Relaxed structures from a DFT study of interstitial H in AlAs (F-43m)

They can include metastable forms, forms that only their symmetry keeps from distorting, and reference structures, such as a clean host or a free molecule. Many lattices were held, and may come from another functional. Learned potentials proposed many of the starting structures, and made any amorphous part.

A supercell with the defect (32 Al, 32 As and 1 H atoms, charge +1), relaxed in r2SCAN:
65
Lattice="0 0 11.3573 0 11.3574 0 -11.3574 0 0" pbc="T T T"
Al -5.682 0.005 0.008
Al -8.506 2.83 0.007
Al -2.823 2.835 0.034
Al -11.353 5.662 0.033
Al -5.706 5.683 0.03
Al -8.523 8.521 0.008
Al -2.844 8.545 0.031
Al -11.348 11.345 0.007
As -9.925 1.406 1.412
As -4.26 1.419 1.425
As -7.095 4.246 1.427
As -1.42 4.259 1.442
As -9.937 7.099 1.425
As -4.264 7.103 1.422
As -7.097 9.937 1.42
As -1.407 9.934 1.428
Al -11.341 2.823 2.822
Al -5.675 2.835 2.848
Al -8.498 5.681 2.824
Al -2.845 5.684 2.841
Al -11.353 8.515 2.848
Al -5.682 8.521 2.844
Al -8.51 11.35 2.842
Al -2.842 11.337 2.824
As -1.398 1.379 4.22
As -9.898 4.237 4.22
As -7.09 1.411 4.259
As -4.262 4.271 4.263
As -7.097 7.098 4.259
As -1.432 7.102 4.263
As -9.929 9.93 4.259
As -4.26 9.937 4.259
Al -2.876 2.749 5.586
Al -11.268 5.716 5.585
Al -8.503 2.83 5.673
Al -5.703 5.665 5.681
Al -8.515 8.515 5.678
Al -2.826 8.543 5.681
Al -11.348 11.342 5.673
Al -5.675 11.355 5.679
As -1.196 4.035 6.877
As -9.928 1.409 7.087
As -4.26 1.422 7.104
As -7.116 4.262 7.102
As -9.939 7.1 7.102
As -4.311 7.151 7.077
As -7.112 9.952 7.088
As -1.423 9.955 7.103
H -2.178 5.015 7.557
Al -2.844 0.003 8.527
Al -5.7 2.838 8.501
Al -8.522 5.684 8.525
Al -11.355 8.538 8.5
Al -5.719 8.558 8.539
Al -8.515 11.354 8.525
Al -11.291 2.772 8.599
Al -3.12 5.96 8.803
As -7.096 1.42 9.935
As -7.107 7.1 9.946
As -9.938 9.935 9.935
As -4.261 9.946 9.947
As -1.429 1.41 9.96
As -4.294 4.227 9.979
As -9.928 4.269 9.96
As -1.387 7.133 9.979

A supercell with the defect (32 Al, 32 As and 1 H atoms, charge +1), relaxed in HSE06:
65
Lattice="0 0 11.3573 0 11.3574 0 -11.3574 0 0" pbc="T T T"
Al -5.682 0.003 0.007
Al -8.506 2.83 0.006
Al -2.823 2.832 0.037
Al -11.351 5.662 0.036
Al -5.706 5.683 0.031
Al -8.522 8.521 0.008
Al -2.843 8.545 0.031
Al -11.348 11.345 0.006
As -9.924 1.406 1.411
As -4.263 1.417 1.428
As -7.096 4.246 1.427
As -1.419 4.259 1.442
As -9.936 7.101 1.427
As -4.261 7.101 1.421
As -7.097 9.936 1.419
As -1.407 9.935 1.427
Al -11.34 2.823 2.822
Al -5.677 2.835 2.848
Al -8.497 5.681 2.825
Al -2.844 5.683 2.841
Al -11.353 8.516 2.848
Al -5.68 8.519 2.842
Al -8.51 11.349 2.841
Al -2.842 11.336 2.825
As -1.397 1.379 4.219
As -9.897 4.237 4.219
As -7.091 1.411 4.259
As -4.264 4.271 4.261
As -7.096 7.099 4.259
As -1.432 7.103 4.262
As -9.929 9.93 4.259
As -4.26 9.936 4.259
Al -2.876 2.749 5.583
Al -11.267 5.715 5.583
Al -8.503 2.829 5.674
Al -5.703 5.664 5.681
Al -8.514 8.514 5.678
Al -2.825 8.543 5.682
Al -11.347 11.343 5.674
Al -5.675 11.354 5.679
As -1.198 4.037 6.876
As -9.929 1.411 7.088
As -4.26 1.42 7.101
As -7.116 4.262 7.102
As -9.938 7.099 7.101
As -4.313 7.153 7.076
As -7.114 9.953 7.088
As -1.423 9.955 7.102
H -2.179 5.016 7.554
Al -2.844 0.002 8.525
Al -5.699 2.837 8.499
Al -8.521 5.683 8.525
Al -11.354 8.538 8.499
Al -5.72 8.559 8.536
Al -8.516 11.355 8.525
Al -11.291 2.773 8.6
Al -3.128 5.967 8.814
As -7.095 1.42 9.934
As -7.106 7.1 9.945
As -9.938 9.934 9.934
As -4.261 9.945 9.945
As -1.43 1.41 9.96
As -4.297 4.224 9.983
As -9.928 4.269 9.96
As -1.384 7.136 9.983

A supercell with the defect (32 Al, 32 As and 1 H atoms, charge +1), relaxed in PBEsol:
65
Lattice="0 0 11.3573 0 11.3574 0 -11.3574 0 0" pbc="T T T"
Al -5.681 0.002 0.01
Al -8.497 2.823 0.005
Al -2.824 2.827 0.048
Al -11.345 5.664 0.047
Al -5.695 5.676 0.026
Al -8.521 8.521 0.009
Al -2.837 8.534 0.027
Al -11.341 11.336 0.005
As -9.92 1.402 1.409
As -4.267 1.416 1.438
As -7.087 4.241 1.425
As -1.419 4.258 1.447
As -9.933 7.107 1.436
As -4.258 7.097 1.42
As -7.098 9.937 1.421
As -1.401 9.926 1.425
Al -11.337 2.819 2.82
Al -8.489 5.679 2.82
Al -2.843 5.682 2.846
Al -5.679 8.516 2.838
Al -8.51 11.35 2.846
Al -2.84 11.328 2.82
Al -5.679 2.834 2.861
Al -11.351 8.518 2.861
As -1.395 1.373 4.212
As -9.89 4.235 4.212
As -7.097 1.41 4.27
As -4.26 4.27 4.269
As -7.093 7.098 4.258
As -1.43 7.099 4.269
As -9.928 9.936 4.27
As -4.258 9.929 4.256
Al -2.867 2.744 5.582
Al -11.262 5.706 5.582
Al -8.508 2.834 5.68
Al -5.702 5.665 5.684
Al -8.512 8.512 5.679
Al -2.825 8.541 5.684
Al -11.352 11.348 5.68
Al -5.671 11.349 5.677
As -1.209 4.048 6.884
As -9.956 1.438 7.095
As -4.257 1.418 7.099
As -7.117 4.265 7.106
As -9.936 7.097 7.099
As -4.313 7.153 7.079
As -7.117 9.957 7.088
As -1.426 9.957 7.105
H -2.262 5.1 7.403
Al -8.528 0.01 8.517
Al -2.849 0.001 8.53
Al -5.696 2.834 8.494
Al -8.52 5.688 8.53
Al -11.354 8.536 8.494
Al -5.721 8.56 8.543
Al -11.314 2.796 8.629
Al -3.107 5.946 8.806
As -7.09 1.414 9.927
As -9.933 9.93 9.926
As -1.436 1.402 9.973
As -4.289 4.21 9.981
As -9.92 4.275 9.973
As -7.102 7.098 9.952
As -1.372 7.128 9.981
As -4.259 9.94 9.953

A supercell with the defect (32 Al, 32 As and 1 H atoms, charge +1), relaxed in RPBE:
65
Lattice="0 0 11.3573 0 11.3574 0 -11.3574 0 0" pbc="T T T"
Al -5.68 0.004 0.01
Al -8.499 2.825 0.003
Al -2.823 2.83 0.042
Al -11.348 5.662 0.042
Al -5.696 5.676 0.028
Al -8.522 8.519 0.01
Al -2.837 8.536 0.027
Al -11.343 11.338 0.003
As -9.922 1.403 1.408
As -4.263 1.418 1.434
As -7.09 4.241 1.426
As -1.419 4.258 1.446
As -9.936 7.102 1.434
As -4.259 7.098 1.421
As -7.097 9.936 1.42
As -1.403 9.929 1.425
Al -11.338 2.82 2.82
Al -8.492 5.679 2.821
Al -2.844 5.683 2.845
Al -5.679 8.518 2.839
Al -8.51 11.349 2.842
Al -2.84 11.332 2.821
Al -5.678 2.833 2.857
Al -11.353 8.517 2.857
As -1.395 1.376 4.216
As -9.894 4.234 4.215
As -7.094 1.407 4.266
As -4.262 4.271 4.268
As -7.095 7.099 4.257
As -1.432 7.101 4.268
As -9.926 9.933 4.265
As -4.259 9.935 4.257
Al -2.872 2.747 5.583
Al -11.265 5.711 5.583
Al -8.506 2.831 5.677
Al -5.705 5.665 5.682
Al -8.513 8.512 5.679
Al -2.826 8.545 5.682
Al -11.349 11.345 5.676
Al -5.673 11.351 5.679
As -1.204 4.043 6.882
As -9.947 1.428 7.092
As -4.258 1.419 7.1
As -7.118 4.264 7.104
As -9.937 7.097 7.1
As -4.318 7.158 7.073
As -7.117 9.956 7.089
As -1.424 9.958 7.104
H -2.228 5.067 7.484
Al -8.524 0.007 8.521
Al -2.848 0 8.529
Al -5.697 2.837 8.494
Al -8.519 5.688 8.529
Al -11.355 8.536 8.494
Al -5.722 8.561 8.542
Al -11.307 2.788 8.618
Al -3.118 5.958 8.804
As -7.089 1.417 9.928
As -9.934 9.929 9.928
As -1.434 1.404 9.967
As -4.29 4.215 9.979
As -9.922 4.274 9.967
As -7.1 7.098 9.953
As -1.375 7.13 9.979
As -4.259 9.94 9.953
